Relaxed point defects in RuScCsC6N6 (F-43m)

Each is one defect in a periodic cell, named by the atoms that it adds and removes. Nearby atoms may have rearranged, and its site needn't be the most stable one. Unless it was free, the lattice is the bulk crystal's, which may come from another functional.

N in place of one Sc atom (C24Cs4N25Ru4Sc3, charge -2), loosely relaxed in r2SCAN:
60
Lattice="0 10.7076 0 -10.7076 0 0 0 0 10.7076" pbc="T T T"
C -2.009 0.017 0.001
C -8.705 0.071 0.007
N -7.533 0.09 0.028
Ru 0.001 0.058 0.009
N -3.179 10.701 0.007
N -8.45 5.338 0.088
Sc -10.626 5.421 0.053
C -7.277 5.359 0.109
N -2.1 5.467 0.124
N -10.643 7.591 0.079
C -10.678 8.761 0.05
Ru -5.28 5.399 0.172
C -3.274 5.439 0.18
C -5.333 7.398 0.299
N -5.362 8.571 0.301
C -0.031 0.068 2.011
N -5.374 0.242 2.203
C -5.494 5.141 2.175
N -10.57 5.306 2.224
Cs -8.102 2.385 2.65
Cs -3.223 7.845 2.971
N -0.03 0.074 3.183
N -5.955 4.878 3.22
C -5.384 0.154 3.378
C -10.559 5.32 3.397
N -6.318 4.357 4.377
N -6.142 7.538 4.527
N -7.47 4.873 4.759
C -5.805 8.601 4.884
N -2.983 5.719 5.107
C -8.517 5.141 5.216
N -8.58 0.179 5.339
C -1.835 5.567 5.28
C -10.465 7.364 5.335
N -10.509 8.537 5.314
C -3.412 10.411 5.346
N -2.235 10.439 5.327
Sc -0.067 0.001 5.37
C -7.407 0.086 5.36
N -0.161 2.19 5.412
C -0.028 3.357 5.428
Ru -10.538 5.361 5.397
Ru -5.418 10.531 5.365
C -5.123 1.756 5.889
N -4.907 2.808 6.346
C -10.53 5.426 7.402
Cs -7.761 7.788 7.443
C -5.425 10.333 7.37
N -0.012 10.672 7.539
N -5.393 5.951 7.741
Cs -2.761 3.737 7.92
N -5.421 10.369 8.546
N -10.558 5.472 8.576
C -0.008 0.002 8.709
C -5.306 5.701 8.881
N -5.321 2.221 10.564
Sc -5.349 0.028 10.705
C -0.022 2.063 10.667
N -0.01 3.236 10.654
C -5.28 3.391 10.664

N in place of one Ru atom (C24Cs4N25Ru3Sc4, charge -1), loosely relaxed in r2SCAN:
60
Lattice="0 10.7076 0 -10.7076 0 0 0 0 10.7076" pbc="T T T"
Sc -5.315 0.021 0.013
N -5.357 2.197 0.014
C -5.332 3.369 0.012
Ru -5.319 5.374 0.006
C -3.316 5.433 0.015
N -2.148 5.528 0.013
C -5.261 7.382 0.01
N -5.161 8.549 0.016
C -0.802 2.349 0.067
C -8.342 9.833 0.239
N -0.123 3.293 0.264
N -7.403 10.538 0.354
C -5.337 5.384 2.009
Cs -8.285 2.45 2.07
N -5.003 0.008 2.195
N -10.683 5.676 2.157
C -10.551 0.261 2.476
Cs -2.655 8.062 2.984
N -5.337 5.391 3.18
C -10.682 5.564 3.325
N -0.417 10.34 3.299
C -5.144 0.019 3.36
C -7.368 0.008 5.204
N -0.027 2.187 5.167
C -0.008 3.359 5.187
N -8.539 10.699 5.161
Ru -10.693 5.367 5.329
C -8.687 5.369 5.348
N -3.171 5.381 5.34
C -1.998 5.373 5.332
Ru -5.352 0.007 5.365
Sc -0.012 0.007 5.393
C -5.349 2.016 5.363
N -5.329 3.187 5.372
N -7.516 5.376 5.378
Sc -5.355 5.353 5.364
N -5.346 7.54 5.365
C -5.362 8.713 5.368
C -10.69 7.362 5.533
C -3.36 0.013 5.568
N -2.193 0.016 5.683
N -10.685 8.527 5.665
C -0.001 5.203 7.328
C -5.531 0.011 7.369
N -10.46 0.288 7.516
N -5.316 5.371 7.544
Cs -2.528 2.563 8.043
Cs -8.159 8.227 8.102
C -9.897 0.7 8.469
N -0.012 5.134 8.498
N -5.595 10.702 8.539
C -5.316 5.377 8.715
N -3.17 0.04 10.299
N -10.689 7.541 10.259
C -0.505 8.583 10.416
C -2.129 10.218 10.435
Sc -10.68 5.393 10.681
N -8.502 5.373 10.685
C -7.329 5.386 10.699
N -0.979 9.732 10.664

N in place of one Ru atom (C24Cs4N25Ru3Sc4, charge -2, atomic moments summing to 0.7 μB), loosely relaxed in r2SCAN:
60
Lattice="0 10.7076 0 -10.7076 0 0 0 0 10.7076" pbc="T T T"
Sc -5.289 0.068 0.024
N -5.351 2.248 0.011
C -0.676 2.326 0.008
C -5.317 3.419 0.005
C -3.287 5.432 0.009
N -2.119 5.492 0.019
C -5.222 7.42 0.002
N -5.144 8.587 0.015
N -10.705 3.267 0.215
C -8.378 9.903 0.255
N -7.424 10.591 0.329
C -5.308 5.412 2.002
Cs -8.241 2.472 2.135
N -5.093 0.028 2.214
N -10.663 5.577 2.176
C -10.518 0.282 2.564
Cs -2.743 7.981 2.958
N -5.315 5.41 3.173
N -0.5 10.257 3.182
C -10.677 5.473 3.344
C -5.225 0.024 3.379
N -8.604 10.676 5.126
C -7.435 0.002 5.204
N -0.106 2.137 5.155
C -0.039 3.306 5.207
Ru -10.691 5.312 5.35
C -1.989 5.334 5.347
N -3.161 5.378 5.339
Sc -0.08 10.655 5.323
Ru -5.428 0.014 5.379
C -5.387 2.02 5.361
N -5.335 3.19 5.355
C -8.69 5.316 5.352
N -7.519 5.356 5.359
Sc -5.349 5.361 5.355
N -5.347 7.547 5.357
C -5.402 8.719 5.372
C -10.698 7.302 5.513
C -3.427 10.7 5.534
N -0.01 8.471 5.607
N -2.257 10.673 5.611
C -5.552 0.025 7.38
C -10.693 5.185 7.356
N -10.518 0.219 7.46
N -5.318 5.372 7.533
Cs -2.462 2.478 8.039
Cs -8.209 8.274 8.156
C -9.853 0.653 8.333
N -10.691 5.181 8.529
N -5.562 0.02 8.553
C -5.293 5.401 8.703
N -3.142 0.088 10.454
N -10.702 7.571 10.457
C -0.464 8.653 10.498
C -2.07 10.302 10.496
N -0.89 9.845 10.574
Sc -10.637 5.422 10.7
N -8.455 5.449 10.684
C -7.284 5.448 10.695
Ru -5.286 5.42 10.704

N in place of one C atom (C23Cs4N25Ru4Sc4, charge +1), loosely relaxed in r2SCAN:
60
Lattice="0 10.7076 0 -10.7076 0 0 0 0 10.7076" pbc="T T T"
N -8.653 0 0.002
N -7.531 0.002 0.001
N -3.036 0 0
C -1.866 0.001 -0.001
N -5.373 2.164 0
C -5.378 3.34 0.001
Ru -5.375 5.357 0.001
C -3.365 5.352 0.004
N -2.193 5.352 0.004
Sc -0.022 5.351 0.002
N -0.007 7.525 0.007
C -10.671 8.691 0.004
Ru -10.618 10.701 -0.001
C -10.673 0.004 2.008
C -5.372 5.358 2.005
N -0.01 5.35 2.173
N -5.375 10.703 2.162
Cs -2.712 7.868 2.836
Cs -8.005 2.919 2.92
N -0.01 0.003 3.174
N -5.368 5.358 3.178
C -0.008 5.351 3.345
C -5.378 10.705 3.338
N -5.364 3.176 5.35
N -3.178 5.356 5.347
C -2.006 5.356 5.347
C -0.011 7.362 5.348
N -0.014 8.534 5.347
N -8.559 0.002 5.351
C -7.387 0.003 5.35
C -3.364 0.001 5.357
N -2.191 0 5.357
C -5.37 2.004 5.352
N -0.013 2.171 5.359
C -0.009 3.343 5.357
C -8.712 5.354 5.357
N -7.539 5.354 5.358
Sc -5.353 5.351 5.354
Ru -0.003 5.352 5.358
N -5.363 7.526 5.357
C -5.368 8.699 5.354
Ru -5.376 10.701 5.353
Sc -0.024 10.706 5.354
C -5.381 0.006 7.369
C -0.014 5.358 7.367
N -5.359 5.349 7.53
N -0.005 10.703 7.534
Cs -8.005 7.79 7.788
Cs -2.714 2.839 7.868
N -5.379 0.006 8.545
N -0.018 5.358 8.539
C -5.366 5.348 8.702
C -10.67 10.702 8.7
Sc -5.156 0.001 10.706
C -10.672 2.01 10.705
N -0.007 3.176 10.702
N -8.555 5.354 10.702
C -7.383 5.354 10.702
C -5.38 7.37 10.705
N -5.374 8.545 10.705

Cs in place of one N atom (C24Cs5N23Ru4Sc4, charge +2), loosely relaxed in r2SCAN:
60
Lattice="0 10.7076 0 -10.7076 0 0 0 0 10.7076" pbc="T T T"
N -2.212 5.409 0.001
N -8.574 5.451 0.02
N -10.579 7.609 0.007
N -5.566 8.604 0.001
C -10.395 0.057 1.973
C -5.399 5.419 1.998
N -5.562 0.008 2.125
N -10.704 5.459 2.149
Cs -7.995 7.939 2.799
Cs -2.729 7.947 2.79
Cs -7.961 2.842 2.87
N -10.586 0.023 3.123
N -5.424 5.441 3.171
C -5.457 0.027 3.298
C -0.014 5.416 3.322
N -8.571 0.002 5.26
C -7.399 0.029 5.299
Ru -5.397 0.032 5.317
C -3.383 0.029 5.313
N -2.21 0.022 5.317
Sc -0.048 0.059 5.322
C -5.38 2.04 5.317
N -0.017 2.223 5.319
N -5.372 3.212 5.323
C -0.016 3.396 5.325
C -8.718 5.403 5.334
N -7.544 5.425 5.31
N -3.188 5.401 5.322
C -2.016 5.405 5.322
Ru -0.009 5.401 5.329
C -0.016 7.409 5.316
N -5.416 7.566 5.3
N -10.706 8.582 5.268
C -5.392 8.739 5.316
Sc -5.349 5.377 5.359
C -5.436 0.035 7.333
C -0.022 5.414 7.337
N -10.59 0.029 7.501
N -5.369 5.388 7.525
Cs -2.745 2.851 7.883
Cs -7.961 7.862 7.892
N -5.491 0.032 8.508
N -0.025 5.422 8.509
C -10.388 0.054 8.648
C -5.38 5.398 8.697
N -3.142 0.024 10.689
C -1.968 0.038 10.679
Ru -10.138 0.064 10.668
C -8.432 0.06 10.67
Sc -5.318 0.069 10.664
C -10.398 2.083 10.664
N -5.482 2.223 10.696
N -10.605 3.229 10.679
C -5.433 3.398 10.7
C -7.401 5.417 10.703
Ru -5.398 5.418 10.705
C -3.386 5.412 10.706
Sc -0.05 5.41 10.67
C -5.462 7.431 10.697
C -10.389 8.758 10.68

Cs in place of one N atom (C24Cs5N23Ru4Sc4, charge +1, atomic moments summing to 0.6 μB), loosely relaxed in r2SCAN:
60
Lattice="0 10.7076 0 -10.7076 0 0 0 0 10.7076" pbc="T T T"
N -8.55 5.438 0.029
N -10.54 7.594 -0.001
N -5.722 8.593 0.014
C -10.313 0.043 1.98
C -5.4 5.423 1.988
N -5.661 0.005 2.131
N -10.698 5.457 2.148
Cs -2.743 8.335 2.404
Cs -8.027 2.764 2.781
Cs -8.071 7.966 2.784
N -10.518 0.017 3.134
N -5.44 5.443 3.16
C -5.469 0.031 3.291
C -0.014 5.418 3.32
C -7.358 0.024 5.317
Ru -5.367 0.042 5.303
C -3.351 0.034 5.318
N -2.178 0.026 5.323
Sc -0.007 0.061 5.334
C -5.358 2.048 5.317
N 0 2.219 5.323
N -5.373 3.22 5.319
C -0.012 3.391 5.33
C -8.719 5.405 5.329
N -7.545 5.429 5.305
Sc -5.343 5.387 5.349
N -3.19 5.393 5.327
C -2.019 5.395 5.328
Ru -0.014 5.405 5.328
C -0.011 7.412 5.313
N -5.418 7.574 5.301
N -10.689 8.585 5.273
C -5.371 8.746 5.318
N -8.529 10.698 5.29
C -5.438 0.035 7.331
C -0.021 5.394 7.339
N -10.521 0.016 7.511
N -5.382 5.408 7.519
Cs -8.026 7.98 7.952
Cs -2.795 2.488 8.225
N -5.583 0.034 8.497
N -0.014 5.398 8.511
C -10.302 0.034 8.661
C -5.376 5.411 8.69
Sc -5.961 0.067 10.649
N -2.927 0.026 10.686
C -1.752 0.039 10.677
Ru -10.124 0.055 10.674
C -8.271 0.062 10.676
C -10.331 2.067 10.683
N -5.629 2.24 10.7
N -10.548 3.216 10.698
C -5.476 3.405 10.703
C -7.379 5.415 10.706
Ru -5.384 5.424 10.693
C -3.373 5.414 10.7
N -2.2 5.402 10.702
Sc -0.026 5.394 10.672
C -5.514 7.436 10.702
C -10.335 8.747 10.681

Cs in place of one N atom (C24Cs5N23Ru4Sc4, charge -1, atomic moments summing to 0.5 μB), loosely relaxed in r2SCAN:
60
Lattice="0 10.7076 0 -10.7076 0 0 0 0 10.7076" pbc="T T T"
Ru -10.453 0.027 0.002
N -8.5 5.497 0.005
C -5.41 7.403 0.003
N -10.652 7.57 0.023
N -5.628 8.555 0.038
C -10.552 8.748 0.003
C -8.237 10.63 0.103
C -10.552 0.032 1.99
C -5.331 5.388 1.992
N -10.635 5.41 2.145
Cs -2.762 8.523 2.217
N -5.623 10.703 2.168
Cs -8.123 2.498 2.411
Cs -8.126 8.328 2.413
N -10.651 0.012 3.168
N -5.343 5.402 3.165
C -5.398 0.026 3.32
C -10.644 5.409 3.318
N -8.489 0.014 5.238
C -7.318 0.032 5.285
Ru -5.323 0.027 5.333
C -5.305 2.034 5.341
N -10.676 2.238 5.32
N -5.296 3.207 5.35
C -10.663 3.409 5.326
Ru -10.645 5.411 5.322
C -8.639 5.406 5.326
N -7.467 5.404 5.32
Sc -5.286 5.377 5.347
N -3.118 5.391 5.33
C -1.947 5.408 5.321
C -10.643 7.415 5.314
N -5.34 7.561 5.306
N -10.627 8.588 5.305
C -5.322 8.733 5.331
C -3.312 0.028 5.385
N -2.138 0.029 5.404
Sc -10.674 0.067 5.361
C -5.494 0.022 7.349
C -10.668 5.417 7.326
N -10.516 0.048 7.526
N -5.298 5.382 7.518
Cs -8.131 8.318 8.233
Cs -2.899 2.368 8.355
N -5.736 0.008 8.495
N -10.685 5.422 8.497
C -10.435 0.046 8.704
C -5.311 5.391 8.691
N -3.015 0.098 10.632
C -1.836 0.091 10.643
Sc -6.196 0.032 10.692
C -10.439 2.033 10.679
N -5.73 2.228 10.704
N -10.527 3.21 10.668
C -5.497 3.376 10.699
N -2.149 5.347 10.697
Sc -10.684 5.376 10.666
C -7.329 5.445 10.696
Ru -5.333 5.386 10.696
C -3.322 5.356 10.701

Sc in place of one N atom (C24Cs4N23Ru4Sc5, charge +2, atomic moments summing to 1.3 μB), loosely relaxed in r2SCAN:
60
Lattice="0 10.7076 0 -10.7076 0 0 0 0 10.7076" pbc="T T T"
N -10.522 3.085 0.035
Sc -0.026 5.25 0.004
N -8.554 5.424 0.029
C -1.863 10.695 0.005
C -10.436 1.917 0.054
N -0.003 7.435 0.069
C -10.634 8.604 0.064
N -5.731 8.62 0.069
Ru -10.468 10.608 0.089
C -8.543 10.345 0.334
Sc -7.383 9.179 1.495
C -5.368 5.468 1.952
C -10.63 10.634 2.092
N -5.748 10.608 2.08
N -0.015 5.287 2.186
Cs -8.253 2.87 2.823
Cs -2.415 7.837 2.856
N -5.377 5.475 3.122
C -5.529 -0.001 3.253
N -0.003 10.637 3.261
C -0.021 5.313 3.359
Ru -5.396 0.048 5.221
C -5.386 2.058 5.235
C -7.399 0.02 5.267
C -3.379 0.038 5.278
N -5.382 3.227 5.255
C -2.025 5.344 5.349
C -8.721 5.357 5.333
N -7.549 5.393 5.294
Sc -5.37 5.394 5.306
N -3.197 5.368 5.324
N -5.386 7.576 5.258
C -5.38 8.747 5.25
N -8.568 10.677 5.281
N -2.214 0.014 5.387
N -0.021 2.157 5.417
C -0.016 3.329 5.385
Ru -0.018 5.334 5.366
C -0.023 7.339 5.375
N -0.021 8.512 5.399
Sc -0.04 10.696 5.448
C -5.372 0.045 7.257
C -0.012 5.32 7.37
N -5.376 5.42 7.474
N -10.536 10.655 7.61
Cs -2.591 2.878 7.824
Cs -8.245 7.886 7.804
N -5.353 0.045 8.433
N -0.01 5.294 8.542
C -5.377 5.45 8.643
C -10.445 10.635 8.778
Sc -5.139 0.145 10.555
N -5.345 2.267 10.649
C -5.363 3.444 10.652
N -2.199 5.309 10.674
C -7.385 5.434 10.68
C -3.364 5.421 10.653
Ru -5.381 5.48 10.658
C -5.513 7.447 10.681
N -3.043 10.704 10.706

Sc in place of one N atom (C24Cs4N23Ru4Sc5, charge +4), loosely relaxed in r2SCAN:
60
Lattice="0 10.7076 0 -10.7076 0 0 0 0 10.7076" pbc="T T T"
C -1.733 0.002 0.007
Sc -0.071 5.201 0.002
N -8.603 5.528 0
N -5.688 8.677 0.016
C -10.237 1.855 0.099
N -10.406 3.006 0.064
N -0.17 7.407 0.05
C -10.657 8.548 0.084
Ru -10.18 10.517 0.167
C -8.57 10.055 0.574
Sc -6.922 8.877 1.679
C -5.443 5.594 1.912
N -5.748 10.544 2.056
C -10.618 10.617 2.145
N -0.028 5.255 2.181
Cs -8.244 2.951 3.014
Cs -2.384 7.771 2.951
N -5.492 5.629 3.08
C -5.538 0.01 3.246
N -0.121 10.666 3.287
C -0.047 5.298 3.355
Ru -5.426 0.089 5.149
C -7.438 0.062 5.223
C -5.392 2.096 5.17
N -5.388 3.264 5.181
N -5.484 7.615 5.222
C -5.44 8.783 5.215
N -8.605 10.703 5.248
C -3.404 0.051 5.27
C -8.766 5.347 5.344
N -7.593 5.385 5.296
Sc -5.409 5.429 5.273
N -3.241 5.407 5.278
C -2.069 5.36 5.333
N -2.249 0.007 5.441
C -0.065 3.322 5.408
Ru -0.065 5.33 5.363
C -0.05 7.341 5.398
N -0.035 8.516 5.435
N -0.066 2.15 5.467
Sc -0.075 10.698 5.496
C -5.381 0.094 7.227
C -0.061 5.282 7.375
N -5.385 5.433 7.437
Cs -2.701 2.985 7.693
Cs -8.233 7.712 7.7
N -10.467 10.642 7.687
N -5.316 0.103 8.402
N -0.058 5.213 8.547
C -5.39 5.474 8.603
C -10.281 10.596 8.835
Sc -4.989 0.217 10.494
N -5.333 2.313 10.634
C -5.401 3.488 10.644
C -3.402 5.411 10.645
C -7.436 5.536 10.637
Ru -5.422 5.574 10.606
C -5.49 7.481 10.594
N -2.903 0.04 10.675
N -2.25 5.224 10.687

Sc in place of one N atom (C24Cs4N23Ru4Sc5, charge +3, atomic moments summing to 0.7 μB), loosely relaxed in r2SCAN:
60
Lattice="0 10.7076 0 -10.7076 0 0 0 0 10.7076" pbc="T T T"
Sc -0.052 5.22 0.002
N -5.628 8.642 0.026
C -10.278 1.888 0.082
N -10.427 3.045 0.054
N -0.123 7.419 0.067
C -10.651 8.57 0.086
Ru -10.265 10.557 0.137
C -8.576 10.164 0.496
Sc -7.088 9.031 1.589
C -5.418 5.519 1.921
C -10.628 10.613 2.126
N -5.692 10.614 2.071
N -0.022 5.259 2.182
Cs -2.418 7.797 2.905
Cs -8.214 2.939 2.953
N -5.455 5.555 3.09
C -5.502 0.033 3.255
N -0.092 10.64 3.278
C -0.044 5.3 3.356
C -7.42 0.054 5.237
Ru -5.409 0.079 5.198
C -5.396 2.089 5.213
N -5.397 3.257 5.216
N -5.46 7.609 5.247
C -5.424 8.778 5.244
N -8.589 10.701 5.246
C -3.393 0.047 5.304
C -8.761 5.349 5.338
N -7.588 5.39 5.29
Sc -5.405 5.422 5.278
N -3.234 5.405 5.282
C -2.063 5.36 5.331
N -2.233 0.006 5.445
N -0.054 2.145 5.448
C -0.056 3.318 5.397
Ru -0.057 5.322 5.365
C -0.044 7.334 5.391
N -0.026 8.508 5.431
Sc -0.061 10.688 5.477
C -5.395 0.079 7.248
C -0.052 5.298 7.373
N -5.393 5.428 7.443
Cs -2.712 2.949 7.736
Cs -8.204 7.758 7.723
N -10.468 10.647 7.655
N -5.356 0.082 8.424
N -0.046 5.247 8.545
C -5.39 5.455 8.611
C -10.305 10.615 8.809
Sc -5.088 0.182 10.527
N -5.363 2.285 10.633
C -5.404 3.461 10.637
C -3.384 5.377 10.649
C -7.412 5.501 10.646
Ru -5.397 5.513 10.62
C -5.456 7.455 10.624
N -2.979 0.032 10.678
C -1.807 0.014 10.694
N -2.225 5.225 10.686
N -8.581 5.506 10.705

Sc in place of one N atom (C24Cs4N23Ru4Sc5, charge +1, atomic moments summing to 0.6 μB), loosely relaxed in r2SCAN:
60
Lattice="0 10.7076 0 -10.7076 0 0 0 0 10.7076" pbc="T T T"
C -10.52 1.927 0.027
N -8.543 5.394 0.027
N -3.109 10.698 0.009
C -1.924 10.7 0.001
N -10.697 7.452 0.058
C -10.666 8.627 0.05
N -5.647 8.607 0.068
Ru -10.581 10.628 0.067
C -8.501 10.291 0.393
Sc -7.347 9.169 1.507
C -5.358 5.451 1.953
N -5.663 10.61 2.095
C -10.668 10.652 2.069
N -0.005 5.29 2.176
Cs -8.28 2.726 2.632
Cs -2.398 7.945 2.743
N -5.364 5.466 3.123
N -10.704 10.652 3.244
C -5.48 -0.001 3.267
C -0.011 5.318 3.348
Ru -5.385 0.049 5.242
C -7.384 0.017 5.279
C -3.369 0.034 5.299
C -5.377 2.056 5.253
N -5.376 3.225 5.262
C -2.016 5.345 5.345
C -8.71 5.362 5.327
N -7.539 5.394 5.29
Sc -5.36 5.391 5.307
N -3.188 5.368 5.32
N -5.369 7.575 5.27
C -5.366 8.746 5.268
N -8.554 10.677 5.296
N -2.202 0.011 5.392
N -0.005 2.167 5.391
C -0.002 3.339 5.368
Ru -0.008 5.347 5.352
C -0.011 7.349 5.368
N -0.007 8.521 5.396
Sc -0.028 10.705 5.425
C -5.39 0.037 7.263
C 0 5.339 7.358
N -5.371 5.409 7.472
N -10.597 10.697 7.592
Cs -2.4 2.674 8.025
Cs -8.274 8.075 7.957
N -5.409 0.025 8.437
N 0.001 5.323 8.53
C -5.369 5.43 8.641
C -10.527 10.663 8.766
Sc -5.265 0.131 10.572
N -5.402 2.268 10.671
N -10.586 3.102 10.7
C -5.38 3.442 10.664
N -2.193 5.309 10.678
Sc -0.018 5.27 10.7
C -7.374 5.414 10.682
C -3.36 5.403 10.659
Ru -5.376 5.464 10.652
C -5.468 7.435 10.684

Sc in place of one Ru atom (C24Cs4N24Ru3Sc5, charge +1), loosely relaxed in r2SCAN:
60
Lattice="0 10.7076 0 -10.7076 0 0 0 0 10.7076" pbc="T T T"
Sc -10.683 0.184 0.021
N -8.544 5.118 0.043
C -7.37 5.161 0.008
Sc 0 5.466 0.015
N -7.369 0.259 0.561
C -8.523 0.353 0.635
N -0.399 3.404 0.575
C -0.485 2.255 0.724
C -5.363 5.31 1.995
C -0.426 10.187 2.126
N -4.918 10.613 2.133
N -10.701 5.791 2.202
Cs -2.951 7.755 2.82
Cs -7.901 2.954 2.911
N -5.375 5.329 3.168
N -0.465 10.087 3.285
C -5.087 10.654 3.296
C -10.699 5.617 3.365
N -0.025 2.157 4.981
N -8.539 10.691 4.956
C -0.026 3.325 5.122
C -7.369 10.681 5.069
C -5.357 1.981 5.303
N -5.353 3.154 5.32
Sc -5.355 5.333 5.347
N -3.18 5.342 5.342
N -5.365 7.505 5.344
C -5.362 8.679 5.328
Ru -5.357 10.685 5.311
Sc -0.003 10.676 5.325
C -8.711 5.327 5.381
N -7.537 5.332 5.372
C -2.007 5.346 5.357
Ru -0.004 5.341 5.376
C -3.347 10.699 5.545
C -10.678 7.348 5.631
N -2.177 0.024 5.657
N -10.633 8.515 5.762
C -5.619 10.695 7.321
N -10.272 0.465 7.395
C -0.03 5.117 7.389
N -5.345 5.319 7.521
Cs -2.861 2.816 7.811
Cs -7.806 7.845 7.803
C -10.212 0.616 8.546
N -5.755 10.689 8.489
N -0.051 5.045 8.562
C -5.351 5.313 8.694
N -3.261 10.359 10.064
C -2.108 10.492 10.109
N -10.295 7.534 10.251
C -10.297 8.694 10.313
N -5.086 2.127 10.636
C -5.179 3.298 10.673
Ru -5.355 5.311 10.698
C -3.346 5.531 10.693
N -2.182 5.695 10.704
C -5.513 7.316 10.69
N -5.575 8.489 10.675
Sc -5.316 10.657 10.66

Ru in place of one N atom (C24Cs4N23Ru5Sc4, charge +1), loosely relaxed in r2SCAN:
60
Lattice="0 10.7076 0 -10.7076 0 0 0 0 10.7076" pbc="T T T"
N -8.59 5.312 0.005
N -2.241 5.34 0.034
C -1.682 10.645 0.044
C -10.407 1.857 0.142
N -10.551 3.021 0.118
Sc -0.055 5.198 0.054
N -10.699 7.38 0.096
C -10.563 8.543 0.133
Ru -10.393 10.542 0.174
C -8.359 10.285 0.486
Ru -6.951 9.638 1.134
C -5.445 5.476 1.931
N -5.426 0.244 1.966
N -0.058 5.216 2.236
C -10.589 10.567 2.169
Cs -2.391 7.897 2.804
Cs -8.238 2.792 2.868
N -5.463 5.444 3.101
C -5.536 0.093 3.15
N -0.024 10.587 3.331
C -0.073 5.257 3.407
C -3.435 0.02 5.209
Ru -5.456 0.053 5.151
C -5.439 2.063 5.183
N -5.43 3.234 5.232
N -5.472 7.586 5.231
C -5.468 8.757 5.194
C -7.455 0.032 5.288
N -7.622 5.355 5.346
Sc -5.443 5.413 5.275
N -3.264 5.375 5.306
C -0.109 3.276 5.445
C -8.793 5.308 5.395
C -2.094 5.326 5.364
Ru -0.088 5.281 5.409
C -0.09 7.286 5.449
N -8.62 10.696 5.387
N -2.275 10.682 5.37
N -0.127 2.105 5.499
N -0.094 8.458 5.492
Sc -0.084 10.639 5.513
C -5.341 0.104 7.164
C -0.103 5.244 7.419
N -5.409 5.469 7.453
N -10.551 10.584 7.692
Cs -2.8 2.869 7.805
Cs -8.241 7.83 7.905
N -5.228 0.169 8.331
N -0.109 5.185 8.589
C -5.411 5.51 8.624
C -10.396 10.568 8.855
Sc -4.992 0.196 10.484
N -5.192 2.348 10.485
N -5.483 8.707 10.518
C -5.31 3.513 10.568
Ru -5.42 5.53 10.633
C -5.512 7.515 10.616
C -7.424 5.4 10.661
C -3.403 5.48 10.682
N -2.857 10.688 10.696

Ru in place of one N atom (C24Cs4N23Ru5Sc4, charge +2, atomic moments summing to 0.9 μB), loosely relaxed in r2SCAN:
60
Lattice="0 10.7076 0 -10.7076 0 0 0 0 10.7076" pbc="T T T"
Sc -0.033 5.222 0.021
N -2.211 5.322 0.005
N -2.925 10.653 0.046
C -10.429 1.885 0.1
N -10.548 3.048 0.08
N -0.018 7.406 0.053
C -10.618 8.568 0.083
Ru -10.426 10.572 0.123
C -1.748 10.645 0.054
C -8.502 10.257 0.443
Ru -7.211 9.478 1.219
C -5.4 5.477 1.92
N -5.743 0.077 2.061
C -10.622 10.612 2.128
N -0.023 5.261 2.203
Cs -8.214 2.909 2.898
Cs -2.427 7.811 2.876
N -5.418 5.464 3.09
C -5.561 0.08 3.25
N -0.03 10.642 3.289
C -0.042 5.291 3.376
Ru -5.396 0.078 5.204
C -5.396 2.083 5.236
N -5.408 7.607 5.237
C -5.4 8.776 5.227
C -7.404 0.045 5.302
C -3.385 0.045 5.269
N -5.395 3.253 5.255
C -2.055 5.338 5.346
N -7.584 5.38 5.314
Sc -5.401 5.427 5.27
N -3.225 5.383 5.294
C -0.056 3.303 5.412
C -8.755 5.335 5.36
Ru -0.047 5.305 5.377
C -0.048 7.312 5.403
N -0.035 8.484 5.433
N -8.572 10.696 5.35
N -2.223 10.702 5.399
N -0.056 2.131 5.461
Sc -0.043 10.668 5.475
C -5.343 0.075 7.25
C -0.058 5.27 7.385
N -5.382 5.458 7.445
N -10.553 10.617 7.649
Cs -2.704 2.913 7.779
Cs -8.22 7.796 7.783
N -5.28 0.091 8.425
N -0.057 5.213 8.556
C -5.382 5.472 8.614
C -10.431 10.598 8.811
Sc -5.031 0.14 10.563
N -5.257 2.28 10.609
C -5.326 3.454 10.624
C -7.396 5.396 10.649
Ru -5.388 5.501 10.618
C -5.554 7.454 10.618
N -5.737 8.643 10.622
N -8.563 5.348 10.703
C -3.374 5.445 10.66

Ru in place of one Cs atom (C24Cs3N24Ru5Sc4, charge +1), loosely relaxed in r2SCAN:
60
Lattice="0 10.7076 0 -10.7076 0 0 0 0 10.7076" pbc="T T T"
Sc -10.674 5.418 0.005
Ru -5.337 5.377 0.005
C -3.327 5.381 0.008
N -2.153 5.393 0.002
Ru -10.654 0.057 0.082
C -8.632 0.034 0.222
C -10.664 2.078 0.229
N -7.465 0.006 0.268
N -10.691 3.246 0.283
C -5.359 5.367 2.012
C -0.162 10.55 2.012
N -0.021 5.705 2.172
N -4.997 10.674 2.162
Cs -2.923 7.787 2.591
Ru -9.563 1.172 3.225
N -5.341 5.387 3.184
N -0.324 10.393 3.208
C -5.122 0 3.325
C -10.697 5.577 3.335
N -8.446 0.25 4.574
N -10.475 2.249 4.631
C -7.312 0.118 4.932
C -10.594 3.394 4.966
Ru -5.382 0.015 5.327
Ru -10.691 5.324 5.339
C -1.997 5.337 5.336
Sc -5.356 5.353 5.346
N -3.167 5.365 5.341
C -5.365 8.71 5.341
C -5.341 2.023 5.362
N -5.305 3.189 5.415
C -8.684 5.362 5.38
N -7.518 5.405 5.431
N -5.341 7.54 5.357
Sc -0.064 10.653 5.43
C -3.361 0.047 5.51
C -10.654 7.353 5.512
N -2.187 0.098 5.582
N -10.6 8.527 5.578
C -5.536 0.009 7.345
C -0.002 5.17 7.357
N -5.315 5.379 7.534
N -10.466 0.238 7.565
Cs -2.912 2.891 8.176
Cs -7.804 7.815 8.174
N -0.017 5.152 8.528
N -5.555 10.705 8.516
C -10.497 0.21 8.74
C -5.321 5.381 8.707
N -3.112 0.065 10.444
N -10.668 7.599 10.453
C -1.948 0.068 10.558
C -10.655 8.763 10.56
Sc -5.294 0.04 10.703
N -5.304 2.199 10.664
C -5.34 3.37 10.704
N -8.515 5.428 10.656
C -7.344 5.387 10.695
C -5.321 7.387 10.702
N -5.305 8.561 10.689
